Relaxed structures from a DFT study of the gas-phase protolysis AlH(CH3)2 + CH3OH → Al(CH3O)(CH3)2 + H2

They can include metastable forms and fragments. Learned potentials proposed many of the starting structures.

A free molecule (1 Al, 3 C, 9 H and 1 O atoms, singlet), relaxed in ωB97X-D3(BJ):
14
pbc="F F F"
Al 0.129 -0.128 -0.459
C 1.194 1.396 0.134
H 0.557 2.231 0.473
H 1.854 1.781 -0.66
H 1.835 1.124 0.992
C 0.287 -0.987 -2.195
H 0.077 -0.274 -3.011
H -0.402 -1.839 -2.305
H 1.314 -1.357 -2.363
C -1.375 -0.373 1.917
H -2.444 -0.097 1.962
H -0.786 0.495 2.272
H -1.214 -1.203 2.628
O -1.026 -0.769 0.615

A free molecule (2 H atoms, singlet), relaxed in ωB97X-D3(BJ):
2
pbc="F F F"
H 0.009 -0.346 0.157
H -0.009 0.346 -0.157

The reactants' complex (1 Al, 3 C, 11 H and 1 O atoms, singlet), relaxed in ωB97X-D3(BJ):
16
pbc="F F F"
Al 0.112 -0.042 -1.068
C 2.036 -0.175 -0.683
H 2.292 0.174 0.334
H 2.621 0.453 -1.378
H 2.419 -1.205 -0.786
C -0.793 1.647 -0.593
H -0.454 2.065 0.372
H -0.583 2.421 -1.354
H -1.893 1.554 -0.547
H -0.498 -0.856 -2.316
C -0.775 -0.851 1.674
H 0.2 -0.429 1.949
H -1.547 -0.073 1.767
H -1.002 -1.708 2.324
O -0.655 -1.292 0.31
H -1.48 -1.683 -0.004
